Relaxed structures from a DFT study of V on Co's site at the basal ⟨a⟩ edge dislocation in Co (P63/mmc)

They can include metastable forms and reference structures, such as a clean host or a free molecule. Learned potentials proposed many of the starting structures, and made any amorphous part.

The defect in the dipole's cell (Co743V, net moment 1229.9 μB), relaxed in RPBE with the first 506 atoms held:
744
Lattice="39.1538 0 0 0.0682 24.4975 2.1788 0 0 8.7151" pbc="T T T"
Co 9.427 5.296 0.511
Co 12.111 5.293 0.528
Co 4.012 5.225 0.642
Co 6.728 5.303 0.561
Co 14.832 5.261 0.603
Co 38.115 0.956 0.746
Co 1.569 1.085 0.725
Co 17.309 1.12 0.718
Co 4.181 1.202 0.7
Co 14.694 1.227 0.691
Co 6.795 1.272 0.68
Co 9.428 1.291 0.673
Co 12.07 1.279 0.676
Co 25.227 4.828 0.71
Co 27.77 4.785 0.712
Co 30.311 4.782 0.713
Co 32.853 4.818 0.712
Co 22.678 4.904 0.705
Co 35.397 4.888 0.71
Co 20.113 5.01 0.694
Co 37.952 4.985 0.704
Co 1.378 5.101 0.686
Co 17.511 5.135 0.667
Co 5.88 9.446 0.857
Co 10.704 9.447 0.927
Co 8.297 9.457 0.914
Co 13.114 9.45 0.887
Co 8.098 3.301 1.234
Co 10.758 3.294 1.22
Co 2.815 3.167 1.345
Co 16.056 3.208 1.316
Co 5.452 3.277 1.287
Co 13.414 3.287 1.257
Co 34.178 2.823 1.438
Co 21.295 2.939 1.408
Co 36.756 2.914 1.421
Co 0.197 3.033 1.391
Co 18.688 3.068 1.37
Co 26.546 6.84 1.409
Co 29.05 6.818 1.407
Co 31.555 6.834 1.409
Co 24.046 6.899 1.417
Co 34.058 6.886 1.416
Co 21.556 6.989 1.432
Co 36.555 6.968 1.428
Co 39.034 7.077 1.449
Co 33.972 10.98 1.388
Co 21.711 11.099 1.433
Co 36.426 11.074 1.426
Co 19.091 7.109 1.463
Co 2.326 7.209 1.496
Co 16.668 7.256 1.538
Co 19.27 11.233 1.478
Co 38.873 11.199 1.466
Co 2.159 11.333 1.507
Co 16.831 11.371 1.524
Co 38.774 15.333 1.453
Co 2.073 15.455 1.482
Co 4.541 15.55 1.504
Co 16.923 15.485 1.489
Co 7.018 15.61 1.521
Co 9.498 15.634 1.53
Co 11.977 15.621 1.527
Co 14.454 15.571 1.511
Co 4.726 7.351 1.606
Co 4.603 11.448 1.552
Co 7.053 11.51 1.598
Co 9.497 11.519 1.625
Co 11.937 11.513 1.614
Co 14.385 11.471 1.573
Co 7.105 7.394 1.748
Co 14.284 7.38 1.679
Co 9.499 7.357 1.81
Co 11.901 7.366 1.789
Co 8.084 5.301 2.708
Co 10.768 5.293 2.689
Co 13.466 5.29 2.739
Co 2.685 5.163 2.847
Co 16.184 5.202 2.819
Co 5.364 5.279 2.782
Co 24.104 8.946 2.848
Co 26.58 8.887 2.831
Co 29.059 8.865 2.824
Co 31.539 8.88 2.83
Co 34.017 8.931 2.846
Co 36.408 13.135 2.837
Co 36.815 0.895 2.934
Co 0.264 1.021 2.915
Co 2.875 1.147 2.892
Co 18.617 1.054 2.909
Co 5.487 1.244 2.867
Co 16.001 1.18 2.883
Co 8.109 1.286 2.854
Co 10.75 1.288 2.852
Co 13.384 1.26 2.861
Co 26.499 4.802 2.89
Co 29.041 4.779 2.891
Co 31.582 4.795 2.891
Co 34.124 4.849 2.89
Co 23.953 4.862 2.887
Co 36.673 4.933 2.886
Co 0.084 5.042 2.875
Co 21.398 4.954 2.88
Co 18.818 5.07 2.862
Co 21.639 9.041 2.872
Co 36.488 9.019 2.867
Co 38.945 9.135 2.894
Co 19.189 9.169 2.905
Co 2.234 9.27 2.934
Co 19.297 13.301 2.887
Co 38.848 13.268 2.879
Co 2.138 13.397 2.919
Co 16.854 13.429 2.932
Co 38.682 17.392 2.898
Co 2 17.507 2.923
Co 17 17.535 2.927
Co 4.494 17.596 2.936
Co 14.507 17.618 2.94
Co 6.996 17.656 2.944
Co 9.501 17.681 2.947
Co 12.005 17.668 2.946
Co 1.774 21.559 2.94
Co 17.234 21.588 2.938
Co 4.356 21.657 2.92
Co 6.929 21.723 2.91
Co 12.077 21.736 2.91
Co 14.652 21.68 2.919
Co 9.502 21.751 2.907
Co 16.754 9.315 2.956
Co 4.665 9.403 2.997
Co 14.325 9.43 3.032
Co 4.591 13.5 2.958
Co 14.402 13.522 2.971
Co 7.047 13.562 2.987
Co 9.499 13.581 2.998
Co 11.949 13.57 2.994
Co 38.328 21.434 2.974
Co 9.501 9.449 3.107
Co 7.091 9.462 3.068
Co 11.908 9.45 3.091
Co 6.774 3.299 3.437
Co 9.428 3.297 3.399
Co 12.088 3.293 3.412
Co 1.503 3.099 3.549
Co 17.375 3.14 3.523
Co 4.133 3.23 3.496
Co 14.736 3.26 3.465
Co 35.466 2.864 3.609
Co 19.995 3.001 3.57
Co 38.051 2.971 3.586
Co 27.798 6.824 3.586
Co 30.302 6.821 3.586
Co 22.799 6.94 3.602
Co 25.295 6.865 3.591
Co 32.807 6.855 3.591
Co 35.308 6.923 3.6
Co 20.319 7.046 3.622
Co 37.798 7.02 3.615
Co 1.109 7.141 3.646
Co 35.2 11.022 3.585
Co 37.65 11.134 3.625
Co 20.49 11.164 3.634
Co 37.553 15.265 3.612
Co 0.845 15.397 3.647
Co 3.142 19.59 3.646
Co 15.861 19.616 3.647
Co 5.689 19.667 3.643
Co 8.231 19.712 3.642
Co 10.772 19.718 3.642
Co 13.314 19.685 3.644
Co 36.955 23.383 3.635
Co 0.411 23.512 3.613
Co 18.601 23.545 3.607
Co 3.012 23.633 3.595
Co 5.606 23.722 3.579
Co 13.402 23.739 3.573
Co 15.998 23.662 3.589
Co 8.2 23.768 3.565
Co 10.802 23.773 3.561
Co 17.873 7.18 3.671
Co 3.531 7.281 3.721
Co 0.939 11.266 3.665
Co 18.051 11.304 3.68
Co 3.38 11.396 3.708
Co 15.61 11.429 3.727
Co 18.152 15.428 3.654
Co 3.305 15.506 3.672
Co 15.69 15.533 3.68
Co 5.779 15.585 3.692
Co 8.258 15.627 3.706
Co 10.738 15.632 3.709
Co 13.216 15.601 3.699
Co 0.583 19.487 3.654
Co 15.473 7.331 3.782
Co 5.828 11.487 3.755
Co 8.277 11.519 3.794
Co 10.717 11.517 3.803
Co 13.16 11.499 3.775
Co 5.916 7.396 3.861
Co 13.095 7.382 3.925
Co 8.299 7.373 3.97
Co 10.701 7.354 3.988
Co 6.728 5.302 4.919
Co 9.427 5.296 4.868
Co 12.111 5.294 4.886
Co 14.694 1.227 5.049
Co 6.795 1.272 5.037
Co 9.428 1.291 5.031
Co 12.07 1.279 5.034
Co 1.378 5.101 5.043
Co 17.511 5.135 5.024
Co 4.011 5.226 4.999
Co 14.831 5.261 4.96
Co 25.342 8.911 5.017
Co 27.82 8.871 5.004
Co 30.299 8.868 5.004
Co 32.779 8.901 5.016
Co 22.87 8.989 5.038
Co 35.254 8.971 5.035
Co 37.628 13.2 5.037
Co 38.115 0.956 5.104
Co 1.569 1.085 5.083
Co 17.309 1.12 5.075
Co 4.181 1.202 5.058
Co 25.227 4.828 5.067
Co 27.77 4.785 5.07
Co 30.311 4.782 5.07
Co 32.853 4.818 5.07
Co 22.678 4.904 5.063
Co 35.397 4.888 5.068
Co 20.113 5.01 5.052
Co 37.952 4.985 5.061
Co 20.412 9.102 5.065
Co 37.719 9.074 5.058
Co 1.014 9.201 5.09
Co 17.97 9.241 5.106
Co 3.45 9.34 5.14
Co 0.915 13.334 5.078
Co 18.077 13.368 5.088
Co 3.363 13.453 5.117
Co 15.628 13.481 5.131
Co 0.76 17.452 5.092
Co 3.245 17.555 5.109
Co 5.744 17.63 5.119
Co 13.257 17.647 5.123
Co 15.755 17.58 5.113
Co 8.248 17.673 5.125
Co 10.753 17.679 5.126
Co 0.477 21.499 5.134
Co 3.067 21.612 5.108
Co 15.941 21.639 5.106
Co 5.642 21.695 5.093
Co 8.215 21.742 5.087
Co 10.789 21.749 5.087
Co 13.364 21.713 5.092
Co 5.88 9.446 5.214
Co 15.539 9.382 5.171
Co 13.114 9.45 5.245
Co 5.819 13.536 5.153
Co 8.274 13.576 5.174
Co 10.724 13.579 5.176
Co 13.175 13.552 5.164
Co 10.704 9.447 5.285
Co 8.297 9.457 5.272
Co 5.452 3.278 5.645
Co 8.099 3.301 5.591
Co 10.759 3.294 5.577
Co 13.414 3.287 5.615
Co 0.197 3.033 5.748
Co 18.688 3.068 5.727
Co 2.815 3.167 5.703
Co 16.056 3.208 5.674
Co 33.972 10.98 5.746
Co 6.902 23.75 5.75
Co 9.5 23.775 5.739
Co 12.103 23.761 5.744
Co 34.178 2.823 5.795
Co 21.295 2.939 5.766
Co 36.756 2.914 5.778
Co 26.546 6.84 5.767
Co 29.05 6.818 5.765
Co 31.555 6.834 5.767
Co 24.046 6.899 5.774
Co 34.058 6.886 5.774
Co 21.556 6.989 5.789
Co 36.555 6.968 5.786
Co 19.091 7.109 5.82
Co 39.034 7.077 5.806
Co 21.711 11.099 5.791
Co 36.426 11.074 5.784
Co 19.27 11.233 5.835
Co 38.873 11.199 5.823
Co 38.774 15.333 5.81
Co 2.073 15.455 5.839
Co 16.923 15.485 5.847
Co 38.447 19.429 5.842
Co 1.865 19.542 5.828
Co 4.416 19.633 5.823
Co 17.138 19.57 5.829
Co 6.96 19.694 5.821
Co 9.501 19.72 5.82
Co 12.043 19.706 5.822
Co 14.587 19.655 5.824
Co 38.261 23.447 5.803
Co 1.712 23.575 5.783
Co 17.298 23.608 5.777
Co 4.309 23.683 5.766
Co 14.7 23.706 5.76
Co 2.326 7.209 5.854
Co 16.668 7.256 5.895
Co 2.159 11.333 5.865
Co 4.603 11.448 5.91
Co 16.831 11.371 5.882
Co 14.385 11.471 5.93
Co 4.541 15.55 5.861
Co 7.018 15.61 5.879
Co 9.498 15.634 5.888
Co 11.977 15.621 5.884
Co 14.454 15.571 5.869
Co 4.726 7.352 5.964
Co 14.284 7.38 6.036
Co 7.053 11.51 5.956
Co 9.497 11.519 5.982
Co 11.937 11.513 5.972
Co 7.105 7.393 6.106
Co 11.901 7.366 6.147
Co 9.498 7.357 6.167
Co 10.768 5.293 7.047
Co 5.364 5.28 7.14
Co 8.084 5.301 7.065
Co 13.467 5.29 7.097
Co 2.875 1.147 7.249
Co 5.487 1.244 7.225
Co 16.001 1.18 7.24
Co 8.109 1.286 7.211
Co 10.75 1.288 7.21
Co 13.385 1.26 7.218
Co 26.499 4.802 7.247
Co 29.041 4.779 7.249
Co 31.582 4.795 7.249
Co 34.124 4.849 7.248
Co 23.953 4.862 7.244
Co 36.673 4.933 7.244
Co 0.084 5.042 7.233
Co 21.398 4.954 7.237
Co 18.818 5.07 7.22
Co 2.685 5.163 7.205
Co 16.184 5.202 7.176
Co 24.104 8.946 7.205
Co 26.58 8.887 7.188
Co 29.059 8.865 7.181
Co 31.539 8.88 7.188
Co 34.017 8.931 7.204
Co 21.639 9.041 7.229
Co 36.488 9.019 7.225
Co 36.408 13.135 7.194
Co 19.297 13.3 7.245
Co 38.848 13.268 7.237
Co 36.815 0.895 7.292
Co 0.264 1.021 7.273
Co 18.617 1.054 7.266
Co 38.945 9.135 7.252
Co 19.189 9.169 7.262
Co 2.234 9.27 7.291
Co 16.754 9.314 7.314
Co 2.138 13.397 7.276
Co 16.854 13.429 7.289
Co 4.591 13.5 7.315
Co 14.402 13.522 7.328
Co 7.047 13.562 7.345
Co 38.682 17.392 7.256
Co 2 17.507 7.28
Co 17.001 17.535 7.285
Co 4.494 17.596 7.293
Co 14.507 17.618 7.297
Co 6.996 17.656 7.302
Co 9.501 17.681 7.305
Co 12.005 17.668 7.304
Co 38.328 21.434 7.332
Co 1.774 21.558 7.298
Co 17.234 21.588 7.296
Co 4.356 21.658 7.278
Co 6.929 21.723 7.268
Co 12.077 21.736 7.267
Co 14.652 21.68 7.276
Co 9.502 21.751 7.265
Co 4.665 9.403 7.354
Co 14.325 9.43 7.389
Co 7.091 9.461 7.426
Co 11.908 9.45 7.449
Co 9.499 13.581 7.356
Co 11.949 13.57 7.351
Co 9.501 9.449 7.464
Co 6.773 3.299 7.794
Co 9.428 3.296 7.756
Co 12.088 3.293 7.769
Co 14.736 3.26 7.823
Co 19.995 3.001 7.927
Co 38.051 2.971 7.944
Co 1.503 3.099 7.906
Co 17.375 3.14 7.881
Co 4.133 3.23 7.853
Co 27.798 6.824 7.944
Co 30.302 6.821 7.944
Co 25.295 6.865 7.948
Co 32.807 6.855 7.948
Co 35.2 11.022 7.943
Co 5.605 23.722 7.937
Co 13.402 23.739 7.93
Co 15.998 23.662 7.947
Co 8.2 23.768 7.922
Co 10.802 23.773 7.919
Co 35.466 2.864 7.967
Co 22.799 6.94 7.959
Co 35.308 6.923 7.958
Co 20.319 7.046 7.98
Co 37.798 7.02 7.973
Co 1.109 7.141 8.003
Co 17.873 7.18 8.028
Co 37.65 11.134 7.982
Co 20.49 11.164 7.992
Co 0.939 11.266 8.022
Co 18.051 11.304 8.037
Co 37.553 15.265 7.969
Co 0.845 15.397 8.005
Co 18.152 15.428 8.011
Co 3.305 15.506 8.03
Co 15.69 15.532 8.037
Co 5.779 15.585 8.049
Co 0.583 19.487 8.012
Co 3.142 19.59 8.003
Co 15.861 19.616 8.005
Co 5.689 19.667 8
Co 8.231 19.712 7.999
Co 10.772 19.718 8
Co 13.314 19.685 8.001
Co 36.955 23.383 7.993
Co 0.411 23.512 7.971
Co 18.601 23.545 7.965
Co 3.012 23.633 7.953
Co 3.531 7.281 8.078
Co 15.473 7.33 8.139
Co 3.38 11.396 8.066
Co 15.61 11.429 8.085
Co 5.828 11.487 8.112
Co 13.16 11.5 8.132
Co 8.258 15.627 8.063
Co 10.738 15.632 8.067
Co 13.216 15.601 8.056
Co 5.916 7.397 8.218
Co 8.276 11.519 8.152
Co 10.717 11.517 8.16
Co 8.298 7.372 8.327
Co 10.701 7.354 8.346
Co 13.095 7.382 8.282
Co 25.342 8.911 9.374
Co 27.82 8.871 9.362
Co 30.299 8.868 9.361
Co 32.779 8.901 9.373
Co 22.87 8.989 9.395
Co 35.254 8.971 9.392
Co 20.412 9.102 9.423
Co 37.719 9.074 9.416
Co 1.014 9.201 9.448
Co 37.628 13.2 9.395
Co 0.915 13.334 9.435
Co 18.077 13.368 9.446
Co 0.76 17.452 9.449
Co 5.642 21.695 9.45
Co 8.215 21.742 9.444
Co 10.789 21.749 9.444
Co 13.364 21.713 9.449
Co 17.97 9.241 9.464
Co 3.45 9.34 9.498
Co 15.539 9.382 9.529
Co 3.363 13.453 9.475
Co 5.819 13.536 9.511
Co 15.628 13.481 9.489
Co 8.274 13.576 9.531
Co 10.724 13.579 9.534
Co 13.175 13.551 9.521
Co 3.245 17.555 9.466
Co 5.744 17.63 9.477
Co 13.257 17.647 9.48
Co 15.755 17.58 9.471
Co 8.248 17.673 9.482
Co 10.753 17.679 9.484
Co 0.477 21.499 9.492
Co 3.066 21.612 9.465
Co 15.941 21.639 9.463
Co 1.712 23.575 10.14
Co 17.298 23.608 10.134
Co 4.309 23.683 10.124
Co 6.902 23.75 10.108
Co 14.7 23.706 10.117
Co 9.5 23.776 10.097
Co 12.103 23.761 10.102
Co 38.447 19.429 10.2
Co 1.865 19.542 10.185
Co 4.416 19.632 10.18
Co 17.138 19.57 10.187
Co 6.96 19.694 10.178
Co 9.501 19.72 10.178
Co 12.043 19.706 10.179
Co 14.587 19.655 10.181
Co 38.261 23.447 10.16
Co 19.923 0.988 0.741
Co 27.723 0.727 0.79
Co 30.326 0.727 0.793
Co 25.126 0.776 0.777
Co 32.922 0.761 0.779
Co 35.515 0.841 0.764
Co 22.529 0.863 0.76
Co 24.249 15.093 1.346
Co 29.03 2.748 1.447
Co 23.881 2.839 1.431
Co 26.457 2.773 1.443
Co 31.605 2.766 1.445
Co 26.615 10.936 1.365
Co 29.066 10.917 1.357
Co 31.517 10.929 1.363
Co 24.161 10.995 1.393
Co 21.818 15.223 1.415
Co 36.335 15.195 1.408
Co 19.378 15.364 1.459
Co 26.682 17.093 2.602
Co 29.087 17.126 2.553
Co 31.48 17.114 2.586
Co 29.071 12.977 2.73
Co 31.513 12.981 2.747
Co 24.305 17.139 2.725
Co 33.858 17.119 2.712
Co 24.178 13.046 2.794
Co 26.629 12.987 2.751
Co 33.963 13.03 2.791
Co 21.736 13.162 2.842
Co 21.913 17.283 2.847
Co 36.248 17.255 2.838
Co 23.827 0.813 2.946
Co 34.219 0.796 2.95
Co 21.227 0.923 2.929
Co 19.475 17.422 2.903
Co 26.425 0.745 2.964
Co 29.024 0.721 2.973
Co 31.626 0.738 2.965
Co 22.456 21.326 3.016
Co 35.703 21.3 3.023
Co 19.832 21.465 2.969
Co 25.111 21.213 3.073
Co 27.75 21.206 3.139
Co 30.4 21.195 3.123
Co 33.063 21.207 3.08
Co 27.874 15.044 3.436
Co 30.281 15.041 3.435
Co 27.841 10.922 3.537
Co 30.291 10.918 3.537
Co 25.457 15.046 3.489
Co 32.693 15.041 3.483
Co 25.169 2.8 3.617
Co 27.744 2.755 3.625
Co 30.318 2.75 3.626
Co 32.891 2.789 3.621
Co 22.59 2.884 3.6
Co 32.744 10.949 3.552
Co 22.935 11.043 3.591
Co 25.388 10.959 3.556
Co 35.121 15.126 3.556
Co 23.031 15.152 3.563
Co 20.599 15.295 3.618
Co 21.212 23.412 3.628
Co 34.492 19.244 3.731
Co 23.652 19.267 3.726
Co 21.005 19.397 3.675
Co 37.147 19.368 3.677
Co 18.419 19.517 3.655
Co 26.443 23.228 3.675
Co 29.088 23.209 3.681
Co 31.724 23.215 3.677
Co 23.828 23.291 3.654
Co 34.342 23.275 3.66
Co 26.371 19.191 3.828
Co 31.77 19.195 3.812
Co 29.091 19.197 3.863
Co 27.88 17.138 4.732
Co 30.285 17.131 4.732
Co 25.492 17.101 4.829
Co 32.67 17.101 4.818
Co 27.851 12.978 4.915
Co 30.291 12.976 4.913
Co 32.737 12.998 4.947
Co 25.404 13.008 4.951
Co 22.956 13.098 4.998
Co 35.187 13.076 4.993
Co 20.518 13.231 5.044
Co 23.114 17.21 4.975
Co 35.049 17.182 4.963
Co 27.724 0.729 5.148
Co 25.125 0.774 5.134
Co 32.924 0.763 5.136
Co 35.516 0.841 5.121
Co 22.528 0.865 5.116
Co 19.923 0.988 5.098
Co 37.459 17.325 5.054
Co 20.7 17.356 5.06
Co 18.242 17.481 5.096
Co 18.529 21.53 5.13
Co 30.326 0.725 5.15
Co 34.385 21.243 5.23
Co 23.773 21.267 5.22
Co 21.139 21.398 5.169
Co 37.019 21.367 5.175
Co 26.419 21.199 5.291
Co 29.082 21.2 5.319
Co 31.741 21.199 5.284
Co 26.669 15.04 5.634
Co 29.076 15.047 5.604
Co 31.484 15.037 5.633
Co 26.615 10.935 5.723
Co 29.066 10.917 5.714
Co 31.517 10.929 5.721
Co 24.246 15.089 5.706
Co 33.905 15.072 5.697
Co 29.031 2.748 5.805
Co 23.881 2.839 5.788
Co 26.456 2.773 5.801
Co 31.605 2.766 5.803
Co 24.161 10.996 5.751
Co 21.817 15.223 5.773
Co 36.336 15.194 5.766
Co 19.378 15.364 5.817
Co 19.706 19.459 5.841
Co 33.036 23.24 5.849
Co 25.134 23.254 5.845
Co 35.649 23.324 5.826
Co 22.519 23.35 5.819
Co 19.905 23.479 5.796
Co 24.993 19.217 5.937
Co 22.314 19.334 5.874
Co 35.833 19.306 5.877
Co 27.763 23.207 5.857
Co 30.408 23.209 5.859
Co 27.737 19.203 6.011
Co 30.433 19.198 6.011
Co 33.134 19.205 5.952
Co 26.689 17.113 6.943
Co 29.081 17.138 6.9
Co 31.478 17.113 6.943
Co 26.627 12.987 7.109
Co 29.072 12.977 7.088
Co 31.513 12.982 7.105
Co 33.963 13.03 7.148
Co 24.31 17.138 7.084
Co 33.857 17.12 7.07
Co 24.179 13.047 7.154
Co 21.736 13.162 7.2
Co 21.915 17.285 7.204
Co 36.248 17.255 7.196
Co 26.424 0.744 7.32
Co 29.024 0.72 7.33
Co 31.626 0.74 7.322
Co 23.827 0.815 7.304
Co 34.22 0.797 7.307
Co 21.227 0.924 7.287
Co 19.476 17.422 7.26
Co 19.831 21.466 7.326
Co 25.088 21.222 7.429
Co 33.065 21.21 7.438
Co 22.454 21.329 7.373
Co 35.704 21.301 7.38
Co 27.749 21.193 7.499
Co 30.418 21.198 7.482
Co 27.873 15.037 7.788
Co 30.28 15.047 7.793
Co 32.692 15.041 7.84
Co 25.46 15.057 7.847
Co 27.841 10.922 7.895
Co 30.291 10.919 7.895
Co 32.744 10.949 7.91
Co 22.935 11.043 7.949
Co 25.388 10.96 7.913
Co 35.12 15.127 7.913
Co 23.032 15.152 7.921
Co 25.17 2.801 7.974
Co 27.744 2.754 7.982
Co 30.317 2.751 7.983
Co 32.891 2.789 7.979
Co 22.59 2.885 7.958
Co 20.599 15.295 7.976
Co 21.005 19.398 8.033
Co 37.147 19.368 8.034
Co 18.419 19.517 8.013
Co 26.447 23.227 8.028
Co 29.085 23.206 8.035
Co 31.725 23.219 8.035
Co 23.827 23.296 8.012
Co 34.343 23.276 8.018
Co 21.211 23.413 7.986
Co 26.347 19.201 8.129
Co 34.493 19.246 8.089
Co 23.649 19.268 8.082
Co 29.102 19.199 8.18
Co 31.773 19.197 8.167
Co 27.884 17.117 9.087
Co 30.278 17.142 9.094
Co 25.504 17.122 9.19
Co 32.667 17.098 9.175
Co 25.404 13.01 9.308
Co 27.851 12.977 9.273
Co 30.291 12.978 9.271
Co 32.737 12.998 9.304
Co 23.118 17.208 9.331
Co 35.047 17.183 9.32
Co 22.957 13.099 9.355
Co 35.187 13.076 9.35
Co 20.518 13.231 9.402
Co 37.459 17.325 9.411
Co 20.702 17.356 9.417
Co 18.242 17.481 9.453
Co 21.139 21.398 9.527
Co 37.019 21.367 9.533
Co 18.529 21.53 9.488
Co 26.398 21.217 9.625
Co 31.742 21.2 9.643
Co 34.385 21.244 9.588
Co 23.772 21.268 9.581
Co 29.099 21.211 9.659
Co 26.669 15.04 9.991
Co 29.076 15.049 9.963
Co 31.483 15.038 9.989
Co 33.905 15.072 10.054
Co 22.312 19.333 10.23
Co 35.834 19.306 10.235
Co 19.705 19.459 10.199
Co 27.762 23.2 10.218
Co 30.411 23.215 10.221
Co 33.037 23.241 10.206
Co 25.131 23.26 10.207
Co 35.649 23.325 10.184
Co 22.518 23.351 10.177
Co 19.904 23.48 10.153
Co 24.981 19.219 10.3
Co 33.136 19.204 10.308
V 27.716 19.223 10.353
Co 30.45 19.199 10.373
